Relaxed crystal structures

CaLa2S4 (I-42d), relaxed in PBE:
{"group": "I-42d", "cell": {"a": 8.683, "c": 8.739}, "sites": [["Ca", "4a", 0, 0, 0], ["La", "8d", 0.6309, 0.25, 0.125], ["S", "16e", 0.9272, 0.18, 0.3036]]}

LaYS2 (R-3m), relaxed in PBE:
{"group": "R-3m", "cell": {"a": 3.998, "c": 20.102}, "sites": [["La", "3a", 0, 0, 0], ["Y", "3b", 0, 0, 0.5], ["S", "6c", 0, 0, 0.2431]]}

SrCaS2 (R-3m), relaxed in PBE:
{"group": "R-3m", "cell": {"a": 4.161, "c": 20.398}, "sites": [["Sr", "3a", 0, 0, 0], ["Ca", "3b", 0, 0, 0.5], ["S", "6c", 0, 0, 0.2456]]}

La2O2S (I4/mmm), relaxed in PBE:
{"group": "I4/mmm", "cell": {"a": 3.976, "c": 12.633}, "sites": [["La", "4e", 0, 0, 0.3505], ["O", "4d", 0, 0.5, 0.25], ["S", "2a", 0, 0, 0]]}

La2OS (R-3m), relaxed in PBE:
{"group": "R-3m", "cell": {"a": 3.87, "c": 19.521}, "sites": [["O", "3a", 0, 0, 0], ["S", "3b", 0, 0, 0.5], ["La", "6c", 0, 0, 0.2624]]}

La3O2S2 (R-3m), relaxed in PBE:
{"group": "R-3m", "cell": {"a": 4.074, "c": 31.518}, "sites": [["La", "3a", 0, 0, 0], ["La", "6c", 0, 0, 0.2151], ["O", "6c", 0, 0, 0.1387], ["S", "6c", 0, 0, 0.3893]]}
